Relaxed structures from a DFT study of Ca on Ru's site at the coherent twin boundary on (111) in Ru (Fm-3m)

They can include metastable forms and reference structures, such as a clean host or a free molecule. Learned potentials proposed many of the starting structures, and made any amorphous part.

A guest at one site (CaRu191), relaxed in r2SCAN:
192
Lattice="8.0305 -4.6364 0 0 9.2729 0 0 0 34.8831" pbc="T T T"
Ru 4.014 -2.315 0.027
Ru 6.695 -2.319 0.027
Ru 0.001 0.001 0.026
Ru 2.677 0 0.024
Ru 5.353 0.001 0.026
Ru 1.338 2.318 0.024
Ru 4.015 2.318 0.024
Ru 6.689 2.318 0.027
Ru 0.002 4.634 0.027
Ru 2.677 4.635 0.026
Ru 5.352 4.634 0.027
Ru 1.339 6.958 0.027
Ru 5.354 -3.091 2.232
Ru 8.026 -3.091 2.203
Ru 4.017 -0.777 2.203
Ru 6.682 -0.767 2.21
Ru 2.677 1.545 2.213
Ru 5.358 1.545 2.203
Ru 1.336 3.868 2.203
Ru 4.017 3.868 2.203
Ru 6.703 3.87 2.21
Ru 0 6.182 2.232
Ru 2.677 6.17 2.21
Ru 1.336 8.496 2.203
Ru 5.355 -1.553 4.374
Ru 8.029 -1.544 4.393
Ru 1.348 0.778 4.384
Ru 4.006 0.778 4.384
Ru 6.699 0.775 4.374
Ru 2.677 3.08 4.384
Ru 5.356 3.092 4.393
Ru 8.029 3.084 4.374
Ru 1.333 5.414 4.374
Ru 4.021 5.414 4.374
Ru 6.685 5.411 4.374
Ru 2.677 7.725 4.393
Ru 2.677 -0.095 6.499
Ru 1.257 2.365 6.499
Ru 4.097 2.365 6.499
Ru 6.692 -2.3 6.607
Ru 0.03 0.017 6.641
Ru 5.324 0.017 6.641
Ru 8.014 -0.009 6.607
Ru 6.693 2.337 6.607
Ru 2.677 4.602 6.641
Ru 5.37 4.628 6.607
Ru 1.354 6.945 6.607
Ru 3.999 6.945 6.607
Ru 5.354 -3.091 8.762
Ru 7.966 -3.09 8.762
Ru 4.047 -0.83 8.762
Ru 6.693 -0.773 8.762
Ca 2.677 1.545 8.762
Ru 5.419 1.547 8.762
Ru 1.305 3.919 8.762
Ru 4.049 3.919 8.762
Ru 6.691 3.863 8.762
Ru 0 6.182 8.762
Ru 2.677 6.183 8.762
Ru 1.307 8.443 8.762
Ru 6.692 -2.3 10.916
Ru 0.03 0.017 10.883
Ru 5.324 0.017 10.883
Ru 8.014 -0.009 10.916
Ru 6.693 2.337 10.916
Ru 2.677 4.602 10.883
Ru 5.37 4.628 10.916
Ru 1.354 6.945 10.916
Ru 3.999 6.945 10.916
Ru 2.677 -0.095 11.024
Ru 1.257 2.365 11.024
Ru 4.097 2.365 11.024
Ru 5.355 -1.553 13.149
Ru 8.029 -1.544 13.13
Ru 1.348 0.778 13.14
Ru 4.006 0.778 13.14
Ru 6.699 0.775 13.149
Ru 2.677 3.08 13.14
Ru 5.356 3.092 13.13
Ru 8.029 3.084 13.149
Ru 1.333 5.414 13.149
Ru 4.021 5.414 13.149
Ru 6.685 5.411 13.149
Ru 2.677 7.725 13.13
Ru 5.354 -3.091 15.292
Ru 8.026 -3.091 15.32
Ru 4.017 -0.777 15.32
Ru 6.682 -0.767 15.313
Ru 2.677 1.545 15.31
Ru 5.358 1.545 15.32
Ru 1.336 3.868 15.32
Ru 4.017 3.868 15.32
Ru 6.703 3.87 15.313
Ru 0 6.182 15.292
Ru 2.677 6.17 15.313
Ru 1.336 8.496 15.32
Ru 4.014 -2.315 17.497
Ru 6.695 -2.319 17.497
Ru 0.001 0.001 17.497
Ru 2.677 0 17.499
Ru 5.353 0.001 17.497
Ru 1.338 2.318 17.499
Ru 4.015 2.318 17.499
Ru 6.689 2.318 17.497
Ru 0.002 4.634 17.497
Ru 2.677 4.635 17.497
Ru 5.352 4.634 17.497
Ru 1.339 6.958 17.497
Ru 6.691 -3.863 19.687
Ru 5.354 -1.547 19.687
Ru 8.029 -1.545 19.682
Ru 1.338 0.772 19.683
Ru 4.016 0.772 19.683
Ru 6.693 0.773 19.687
Ru 2.677 3.092 19.683
Ru 5.355 3.092 19.682
Ru 1.337 5.41 19.687
Ru 4.016 5.41 19.687
Ru 0 7.726 19.687
Ru 2.677 7.726 19.682
Ru 5.354 -3.091 21.847
Ru 1.339 -0.772 21.848
Ru 4.015 -0.772 21.848
Ru 6.692 -0.773 21.847
Ru 0.001 1.546 21.848
Ru 5.353 1.546 21.848
Ru 1.338 3.863 21.848
Ru 4.015 3.863 21.848
Ru 6.692 3.864 21.847
Ru 0 6.182 21.847
Ru 2.677 6.181 21.847
Ru 2.677 1.545 21.854
Ru 4.016 -2.319 24.069
Ru 6.691 -2.319 24.069
Ru -0.001 0 24.069
Ru 2.677 0.001 24.067
Ru 5.354 0 24.069
Ru 1.34 2.318 24.067
Ru 4.014 2.318 24.067
Ru 6.694 2.318 24.069
Ru 0 4.638 24.069
Ru 2.677 4.637 24.069
Ru 5.354 4.638 24.069
Ru 1.337 6.954 24.069
Ru 6.693 -3.864 26.203
Ru 2.677 -1.545 26.203
Ru 5.354 -1.545 26.203
Ru 1.338 0.773 26.203
Ru 4.016 0.773 26.203
Ru 6.691 0.772 26.203
Ru 0 3.091 26.203
Ru 2.677 3.091 26.203
Ru 5.354 3.091 26.203
Ru 1.339 5.409 26.203
Ru 4.015 5.409 26.203
Ru 0 7.728 26.203
Ru 4.016 -2.319 28.337
Ru 6.691 -2.319 28.337
Ru -0.001 0 28.337
Ru 2.677 0.001 28.339
Ru 5.354 0 28.337
Ru 1.34 2.318 28.339
Ru 4.014 2.318 28.339
Ru 6.694 2.318 28.337
Ru 0 4.638 28.337
Ru 2.677 4.637 28.337
Ru 5.354 4.638 28.337
Ru 1.337 6.954 28.337
Ru 5.354 -3.091 30.56
Ru 1.339 -0.772 30.559
Ru 4.015 -0.772 30.559
Ru 6.692 -0.773 30.56
Ru 0.001 1.546 30.559
Ru 2.677 1.545 30.552
Ru 5.353 1.546 30.559
Ru 1.338 3.863 30.559
Ru 4.015 3.863 30.559
Ru 6.692 3.864 30.56
Ru 0 6.182 30.56
Ru 2.677 6.181 30.56
Ru 6.691 -3.863 32.72
Ru 5.354 -1.547 32.72
Ru 8.029 -1.545 32.725
Ru 1.338 0.772 32.723
Ru 4.016 0.772 32.723
Ru 6.693 0.773 32.72
Ru 2.677 3.092 32.723
Ru 5.355 3.092 32.725
Ru 1.337 5.41 32.72
Ru 4.016 5.41 32.72
Ru 0 7.726 32.72
Ru 2.677 7.726 32.725

A guest at one site (CaRu191), relaxed in r2SCAN:
192
Lattice="8.0305 -4.6364 0 0 9.2729 0 0 0 34.8831" pbc="T T T"
Ru 4.007 -2.313 0.022
Ru 6.691 -2.313 0.01
Ru 0 0 0.02
Ru 2.682 -0.001 0.01
Ru 5.354 0 0.046
Ru 1.34 2.324 0.01
Ru 4.024 2.323 0.022
Ru 6.688 2.314 0.01
Ru 0 4.627 0.022
Ru 2.677 4.636 0.046
Ru 5.348 4.635 0.01
Ru 1.342 6.951 0.01
Ru 5.338 -3.082 2.214
Ru 1.336 -0.771 2.201
Ru 4.018 -0.765 2.211
Ru 6.684 -0.774 2.211
Ru 0 1.542 2.201
Ru 5.359 1.54 2.211
Ru 2.693 1.555 2.214
Ru 1.346 3.862 2.211
Ru 4.013 3.871 2.211
Ru 6.695 3.865 2.201
Ru 0 6.164 2.214
Ru 2.671 6.176 2.211
Ru 6.619 -3.821 4.269
Ru 1.412 0.815 4.269
Ru 0 7.642 4.269
Ru 5.346 -1.56 4.389
Ru 2.628 -1.517 4.437
Ru 4.006 0.787 4.389
Ru 6.709 0.774 4.389
Ru 0 3.034 4.437
Ru 2.684 3.076 4.389
Ru 5.403 3.119 4.437
Ru 1.322 5.41 4.389
Ru 4.024 5.423 4.389
Ca 0 0 6.509
Ru 4.014 -2.317 6.644
Ru 6.641 -2.214 6.623
Ru 2.793 -0.008 6.623
Ru 5.354 0 6.635
Ru 6.628 2.222 6.623
Ru 4.017 2.319 6.644
Ru 1.39 2.422 6.623
Ru 0 4.635 6.644
Ru 2.677 4.636 6.635
Ru 5.238 4.629 6.623
Ru 1.403 6.858 6.623
Ru 5.376 -3.104 8.758
Ru 1.356 -0.783 8.841
Ru 4.018 -0.776 8.785
Ru 6.693 -0.769 8.785
Ru 2.654 1.532 8.758
Ru 5.349 1.545 8.785
Ru 0 1.566 8.841
Ru 1.337 3.868 8.785
Ru 4.012 3.86 8.785
Ru 6.675 3.854 8.841
Ru 0 6.208 8.758
Ru 2.681 6.181 8.785
Ru 4.017 -2.319 10.911
Ru 6.7 -2.301 10.936
Ru 0 0 10.914
Ru 2.687 -0.015 10.936
Ru 5.354 0 10.917
Ru 1.33 2.335 10.936
Ru 4.014 2.317 10.911
Ru 6.673 2.317 10.936
Ru 0 4.638 10.911
Ru 2.677 4.636 10.917
Ru 5.343 4.621 10.936
Ru 1.357 6.953 10.936
Ru 5.354 -1.55 13.143
Ru 2.673 -1.543 13.136
Ru 4.011 0.775 13.143
Ru 6.696 0.776 13.143
Ru 0 3.086 13.136
Ru 2.676 3.086 13.143
Ru 5.358 3.093 13.136
Ru 1.335 5.412 13.143
Ru 4.02 5.411 13.143
Ru 6.686 -3.86 13.152
Ru 1.345 0.777 13.152
Ru 0 7.72 13.152
Ru 5.352 -3.09 15.306
Ru 1.338 -0.773 15.307
Ru 4.015 -0.771 15.312
Ru 6.691 -0.774 15.312
Ru 0 1.545 15.307
Ru 2.678 1.546 15.306
Ru 5.355 1.545 15.312
Ru 1.34 3.863 15.312
Ru 4.016 3.865 15.312
Ru 6.692 3.864 15.307
Ru 0 6.18 15.306
Ru 2.675 6.181 15.312
Ru 4.015 -2.318 17.495
Ru 6.691 -2.318 17.494
Ru 0 0 17.494
Ru 2.678 0 17.494
Ru 5.354 0 17.492
Ru 1.339 2.319 17.494
Ru 4.015 2.318 17.495
Ru 6.692 2.317 17.494
Ru 0 4.636 17.495
Ru 2.677 4.636 17.492
Ru 5.353 4.637 17.494
Ru 1.339 6.954 17.494
Ru 6.693 -3.864 19.681
Ru 2.676 -1.545 19.682
Ru 5.354 -1.546 19.682
Ru 1.338 0.772 19.681
Ru 4.015 0.773 19.682
Ru 6.692 0.773 19.682
Ru 0 3.09 19.682
Ru 2.676 3.09 19.682
Ru 5.354 3.091 19.682
Ru 1.338 5.41 19.682
Ru 4.016 5.409 19.682
Ru 0 7.728 19.681
Ru 5.354 -3.091 21.843
Ru 1.34 -0.773 21.844
Ru 4.015 -0.773 21.844
Ru 6.692 -0.772 21.844
Ru 0 1.547 21.844
Ru 2.676 1.545 21.843
Ru 5.353 1.545 21.844
Ru 1.338 3.864 21.844
Ru 4.015 3.864 21.844
Ru 6.691 3.863 21.844
Ru 0 6.182 21.843
Ru 2.677 6.182 21.844
Ru 4.016 -2.319 24.065
Ru 6.692 -2.319 24.065
Ru 0 0 24.065
Ru 2.676 0.001 24.065
Ru 5.354 0 24.064
Ru 1.339 2.318 24.065
Ru 4.015 2.318 24.065
Ru 6.693 2.318 24.065
Ru 0 4.637 24.065
Ru 2.677 4.636 24.064
Ru 5.354 4.637 24.065
Ru 1.338 6.955 24.065
Ru 6.692 -3.864 26.199
Ru 2.677 -1.545 26.199
Ru 5.354 -1.545 26.199
Ru 1.338 0.773 26.199
Ru 4.016 0.773 26.199
Ru 6.692 0.772 26.199
Ru 0 3.091 26.199
Ru 2.677 3.092 26.199
Ru 5.354 3.091 26.199
Ru 1.339 5.409 26.199
Ru 4.015 5.409 26.199
Ru 0 7.727 26.199
Ru 4.016 -2.318 28.333
Ru 6.692 -2.319 28.333
Ru 0 0 28.329
Ru 2.676 0 28.333
Ru 5.354 0 28.333
Ru 1.338 2.318 28.333
Ru 4.015 2.318 28.333
Ru 6.692 2.319 28.333
Ru 0 4.637 28.333
Ru 2.677 4.636 28.333
Ru 5.354 4.636 28.333
Ru 1.338 6.955 28.333
Ru 5.351 -3.089 30.557
Ru 1.338 -0.772 30.553
Ru 4.016 -0.771 30.553
Ru 6.69 -0.773 30.553
Ru 0 1.545 30.553
Ru 2.68 1.547 30.557
Ru 5.355 1.543 30.553
Ru 1.341 3.864 30.553
Ru 4.014 3.866 30.553
Ru 6.693 3.864 30.553
Ru 0 6.179 30.557
Ru 2.676 6.18 30.553
Ru 6.691 -3.863 32.715
Ru 2.674 -1.544 32.715
Ru 5.354 -1.547 32.718
Ru 1.34 0.774 32.715
Ru 4.013 0.773 32.718
Ru 6.693 0.774 32.718
Ru 0 3.088 32.715
Ru 2.676 3.089 32.718
Ru 5.357 3.093 32.715
Ru 1.337 5.411 32.718
Ru 4.017 5.409 32.718
Ru 0 7.726 32.715

A guest at one site (CaRu191), relaxed in r2SCAN:
192
Lattice="8.0305 -4.6364 0 0 9.2729 0 0 0 34.8831" pbc="T T T"
Ru 6.682 -2.313 0.028
Ru 0.007 0.004 0.018
Ru 2.67 0.004 0.018
Ru 5.361 0.006 0.015
Ru 8.021 0.003 0.015
Ru 1.338 2.31 0.018
Ru 4.025 2.324 0.028
Ru 6.694 2.309 0.015
Ru 2.686 4.64 0.015
Ru 5.346 4.643 0.015
Ru 1.338 6.943 0.028
Ru 4.014 6.945 0.015
Ru 7.96 -3.05 2.104
Ru 2.748 1.586 2.104
Ru 1.338 8.418 2.104
Ru 5.361 -3.073 2.216
Ru 6.68 -0.789 2.216
Ru 5.346 1.564 2.216
Ru 4.027 3.848 2.216
Ru 0.02 6.179 2.216
Ru 2.657 6.179 2.216
Ru 3.962 -0.742 2.273
Ru 1.338 3.803 2.273
Ru 6.745 3.894 2.273
Ru 5.353 -1.545 4.394
Ru 7.966 -1.441 4.408
Ca 1.338 0.773 4.409
Ru 4.138 0.776 4.408
Ru 6.692 0.773 4.387
Ru 7.972 2.983 4.408
Ru 5.354 3.091 4.394
Ru 2.741 3.196 4.408
Ru 1.338 5.409 4.394
Ru 4.015 5.409 4.387
Ru 6.569 5.412 4.408
Ru 2.735 7.619 4.408
Ru 4.02 -2.291 6.643
Ru 6.738 -2.345 6.605
Ru 5.332 -0.017 6.643
Ru 3.969 2.292 6.605
Ru 6.688 2.346 6.643
Ru 0.026 4.627 6.643
Ru 2.651 4.627 6.643
Ru 5.375 4.619 6.643
Ru 1.338 7.008 6.605
Ru 2.747 -0.041 6.733
Ru 1.338 2.399 6.733
Ru 7.96 4.596 6.733
Ru 5.358 -3.091 8.78
Ru 8.025 -3.088 8.791
Ru 4.027 -0.78 8.787
Ru 6.695 -0.776 8.78
Ru 2.683 1.549 8.791
Ru 5.349 1.545 8.78
Ru 1.338 3.878 8.787
Ru 4.013 3.86 8.78
Ru 6.68 3.857 8.787
Ru 0.002 6.186 8.78
Ru 2.675 6.186 8.78
Ru 1.338 8.493 8.791
Ru 6.693 -2.319 10.909
Ru 0.006 0.003 10.934
Ru 2.671 0.003 10.934
Ru 5.359 0.008 10.918
Ru 8.021 0.001 10.918
Ru 1.338 2.312 10.934
Ru 4.014 2.318 10.909
Ru 6.696 2.31 10.918
Ru 2.687 4.637 10.918
Ru 5.348 4.644 10.918
Ru 4.011 6.946 10.918
Ru 1.338 6.956 10.909
Ru 2.681 -1.546 13.14
Ru 5.35 -1.543 13.143
Ru 1.338 0.773 13.136
Ru 4.017 0.769 13.14
Ru 6.692 0.773 13.141
Ru 0.002 3.095 13.14
Ru 2.675 3.095 13.14
Ru 5.357 3.093 13.143
Ru 8.026 3.091 13.14
Ru 1.338 5.405 13.143
Ru 4.015 5.409 13.141
Ru 6.69 5.406 13.14
Ru 5.354 -3.09 15.304
Ru 8.028 -3.09 15.305
Ru 4.015 -0.773 15.299
Ru 6.692 -0.774 15.304
Ru 2.679 1.547 15.305
Ru 5.353 1.546 15.304
Ru 1.338 3.864 15.299
Ru 4.016 3.863 15.304
Ru 6.692 3.864 15.299
Ru 0.001 6.182 15.304
Ru 2.676 6.182 15.304
Ru 1.338 8.498 15.305
Ru 4.015 -2.318 17.49
Ru 6.693 -2.319 17.49
Ru 0.001 0 17.49
Ru 2.676 0 17.49
Ru 5.354 0 17.49
Ru 1.338 2.317 17.49
Ru 4.015 2.318 17.49
Ru 6.692 2.318 17.49
Ru 0 4.636 17.49
Ru 2.677 4.636 17.49
Ru 5.354 4.637 17.49
Ru 1.338 6.955 17.49
Ru 6.691 -3.864 19.676
Ru 2.677 -1.546 19.676
Ru 5.353 -1.545 19.677
Ru 1.338 0.773 19.677
Ru 4.016 0.773 19.676
Ru 6.692 0.773 19.677
Ru 0 3.092 19.676
Ru 2.677 3.092 19.676
Ru 5.354 3.091 19.677
Ru 1.338 5.409 19.677
Ru 4.015 5.409 19.677
Ru 0 7.727 19.676
Ru 5.354 -3.091 21.839
Ru 1.338 -0.772 21.839
Ru 4.015 -0.773 21.839
Ru 6.693 -0.773 21.839
Ru 0.001 1.545 21.839
Ru 2.676 1.545 21.839
Ru 5.353 1.545 21.839
Ru 1.338 3.864 21.839
Ru 4.015 3.863 21.839
Ru 6.692 3.864 21.839
Ru 0 6.183 21.839
Ru 2.677 6.183 21.839
Ru 4.015 -2.318 24.061
Ru 6.691 -2.318 24.061
Ru -0.001 0 24.06
Ru 2.678 0 24.06
Ru 5.353 0 24.061
Ru 1.338 2.319 24.06
Ru 4.016 2.319 24.061
Ru 6.692 2.319 24.061
Ru 0 4.636 24.061
Ru 2.677 4.636 24.061
Ru 5.354 4.636 24.061
Ru 1.338 6.954 24.061
Ru 6.692 -3.863 26.195
Ru 2.677 -1.546 26.195
Ru 5.354 -1.546 26.195
Ru 1.338 0.773 26.192
Ru 4.015 0.773 26.195
Ru 6.692 0.773 26.194
Ru 0 3.091 26.195
Ru 2.677 3.091 26.195
Ru 5.353 3.091 26.195
Ru 1.338 5.41 26.195
Ru 4.015 5.409 26.194
Ru 0 7.727 26.195
Ru 6.689 -2.317 28.333
Ru 2.678 -0.001 28.329
Ru 5.355 0.001 28.327
Ru 8.029 0 28.327
Ru 1.338 2.319 28.329
Ru 4.018 2.32 28.333
Ru 6.693 2.317 28.327
Ru 2.678 4.636 28.327
Ru 5.353 4.638 28.327
Ru 8.03 4.636 28.329
Ru 1.338 6.951 28.333
Ru 4.015 6.953 28.327
Ru 1.338 -0.773 30.547
Ru -0.001 1.546 30.547
Ru 2.677 1.546 30.547
Ru 5.355 -3.091 30.55
Ru 4.013 -0.771 30.55
Ru 6.693 -0.774 30.55
Ru 5.352 1.545 30.55
Ru 1.338 3.861 30.55
Ru 4.014 3.862 30.55
Ru 6.694 3.865 30.55
Ru 0.001 6.184 30.55
Ru 2.676 6.184 30.55
Ru 2.681 -1.548 32.703
Ru 5.344 -1.54 32.714
Ru 1.338 0.773 32.711
Ru 4.019 0.771 32.703
Ru 6.692 0.773 32.739
Ru 0 3.095 32.703
Ru 2.677 3.095 32.703
Ru 5.363 3.097 32.714
Ru 8.027 3.089 32.703
Ru 1.338 5.398 32.714
Ru 4.015 5.409 32.739
Ru 6.688 5.407 32.703

A guest at one site (CaRu191), relaxed in r2SCAN:
192
Lattice="8.0305 -4.6364 0 0 9.2729 0 0 0 34.8831" pbc="T T T"
Ru 6.704 -2.303 0.024
Ru 8.023 -0.018 0.024
Ru 6.681 2.334 0.024
Ru 5.361 4.619 0.024
Ru 1.358 6.957 0.024
Ru 3.996 6.957 0.024
Ru 0.048 0.028 0.068
Ru 5.306 0.028 0.068
Ru 2.677 4.581 0.068
Ru 5.354 -3.091 2.231
Ru 7.909 -3.092 2.228
Ru 4.077 -0.878 2.228
Ru 6.692 -0.773 2.235
Ca 2.677 1.545 2.232
Ru 5.476 1.544 2.228
Ru 6.692 3.864 2.235
Ru 1.278 3.97 2.228
Ru 4.075 3.97 2.228
Ru 0 6.182 2.231
Ru 2.677 6.182 2.235
Ru 1.277 8.395 2.228
Ru 2.677 -1.486 4.357
Ru 5.366 -1.528 4.414
Ru 6.683 0.753 4.414
Ru 0.052 3.061 4.357
Ru 5.302 3.061 4.357
Ru 8.018 3.109 4.414
Ru 1.36 5.411 4.414
Ru 3.994 5.411 4.414
Ru 6.701 5.39 4.414
Ru 1.266 0.731 4.536
Ru 4.087 0.731 4.536
Ru 2.677 3.174 4.536
Ru 2.677 0.013 6.647
Ru 5.363 -0.005 6.636
Ru 1.35 2.312 6.647
Ru 4.004 2.312 6.647
Ru 2.677 4.647 6.636
Ru 8.021 4.631 6.636
Ru 4.03 -2.323 6.651
Ru 6.681 -2.329 6.651
Ru 6.704 2.308 6.651
Ru 0.003 4.652 6.651
Ru 5.35 4.652 6.651
Ru 1.324 6.95 6.651
Ru 5.354 -3.091 8.767
Ru 8.028 -3.092 8.79
Ru 4.017 -0.775 8.79
Ru 6.699 -0.777 8.782
Ru 2.677 1.545 8.786
Ru 5.356 1.545 8.79
Ru 1.338 3.866 8.79
Ru 4.016 3.866 8.79
Ru 6.685 3.86 8.782
Ru 0 6.182 8.767
Ru 2.677 6.19 8.782
Ru 1.336 8.498 8.79
Ru 4.015 -2.315 10.923
Ru 6.695 -2.32 10.923
Ru 2.677 -0.004 10.918
Ru 5.357 -0.002 10.909
Ru 1.335 2.32 10.918
Ru 4.019 2.32 10.918
Ru 6.689 2.317 10.923
Ru 0.003 4.634 10.923
Ru 2.677 4.641 10.909
Ru 5.351 4.634 10.923
Ru 8.027 4.634 10.909
Ru 1.339 6.958 10.923
Ru 6.691 -3.862 13.139
Ru 2.677 -1.546 13.134
Ru 5.353 -1.548 13.139
Ru 1.34 0.774 13.139
Ru 4.014 0.774 13.139
Ru 6.694 0.775 13.139
Ru 0 3.091 13.134
Ru 2.677 3.089 13.139
Ru 5.354 3.091 13.134
Ru 1.336 5.41 13.139
Ru 4.018 5.41 13.139
Ru 0.001 7.725 13.139
Ru 5.354 -3.091 15.298
Ru 1.337 -0.772 15.301
Ru 4.017 -0.772 15.301
Ru 6.691 -0.772 15.302
Ru 0 1.544 15.301
Ru 2.677 1.545 15.297
Ru 5.354 1.544 15.301
Ru 1.34 3.865 15.301
Ru 4.014 3.865 15.301
Ru 6.693 3.864 15.302
Ru 0 6.182 15.298
Ru 2.677 6.181 15.302
Ru 4.015 -2.318 17.487
Ru 6.693 -2.318 17.487
Ru 0 0 17.486
Ru 2.677 0 17.487
Ru 5.354 0 17.486
Ru 1.338 2.318 17.487
Ru 4.015 2.318 17.487
Ru 6.692 2.318 17.487
Ru 0 4.636 17.487
Ru 2.677 4.636 17.486
Ru 5.354 4.636 17.487
Ru 1.339 6.955 17.487
Ru 6.692 -3.864 19.673
Ru 2.677 -1.546 19.673
Ru 5.354 -1.545 19.673
Ru 1.338 0.773 19.674
Ru 4.015 0.773 19.674
Ru 6.692 0.772 19.673
Ru 0 3.091 19.673
Ru 2.677 3.091 19.674
Ru 5.354 3.091 19.673
Ru 1.339 5.409 19.673
Ru 4.015 5.409 19.673
Ru 0 7.728 19.673
Ru 5.354 -3.091 21.836
Ru 1.339 -0.773 21.836
Ru 4.015 -0.773 21.836
Ru 6.692 -0.773 21.835
Ru 0 1.546 21.836
Ru 2.677 1.545 21.837
Ru 5.354 1.546 21.836
Ru 1.338 3.863 21.836
Ru 4.016 3.863 21.836
Ru 6.692 3.864 21.835
Ru 0 6.182 21.836
Ru 2.677 6.182 21.835
Ru 4.016 -2.319 24.056
Ru 6.692 -2.318 24.056
Ru 0 0 24.056
Ru 2.677 0 24.056
Ru 5.353 0 24.056
Ru 1.338 2.318 24.056
Ru 4.015 2.318 24.056
Ru 6.693 2.318 24.056
Ru 0 4.637 24.056
Ru 2.677 4.636 24.056
Ru 5.354 4.637 24.056
Ru 1.338 6.954 24.056
Ru 6.692 -3.863 26.19
Ru 5.353 -1.546 26.19
Ru 8.029 -1.545 26.192
Ru 1.339 0.773 26.19
Ru 4.015 0.773 26.19
Ru 6.692 0.773 26.19
Ru 2.677 3.091 26.19
Ru 5.355 3.092 26.192
Ru 1.338 5.409 26.19
Ru 4.016 5.409 26.19
Ru 0.001 7.727 26.19
Ru 2.677 7.726 26.192
Ru 4.013 -2.315 28.324
Ru 6.696 -2.318 28.324
Ru 0.002 0.001 28.325
Ru 2.677 -0.003 28.323
Ru 5.352 0.001 28.325
Ru 1.336 2.32 28.323
Ru 4.018 2.32 28.323
Ru 6.688 2.319 28.324
Ru 0.002 4.633 28.324
Ru 2.677 4.634 28.325
Ru 5.352 4.633 28.324
Ru 1.341 6.958 28.324
Ru 8.027 -3.092 30.535
Ru 4.018 -0.775 30.535
Ru 6.683 -0.767 30.546
Ru 2.677 1.545 30.542
Ru 5.357 1.544 30.535
Ru 1.338 3.868 30.535
Ru 4.016 3.868 30.535
Ru 6.701 3.869 30.546
Ru 2.677 6.171 30.546
Ru 1.335 8.498 30.535
Ru 5.354 -3.091 30.569
Ru 0 6.182 30.569
Ru 6.686 -3.856 32.709
Ru 5.35 -1.554 32.709
Ru 8.021 -1.54 32.72
Ru 1.345 0.776 32.707
Ru 4.009 0.776 32.707
Ru 6.698 0.78 32.709
Ru 2.677 3.084 32.707
Ru 5.363 3.096 32.72
Ru 1.329 5.41 32.709
Ru 4.024 5.41 32.709
Ru 0.003 7.719 32.709
Ru 2.677 7.716 32.72
Ru 2.677 -0.079 34.8
Ru 1.27 2.358 34.8
Ru 4.084 2.358 34.8
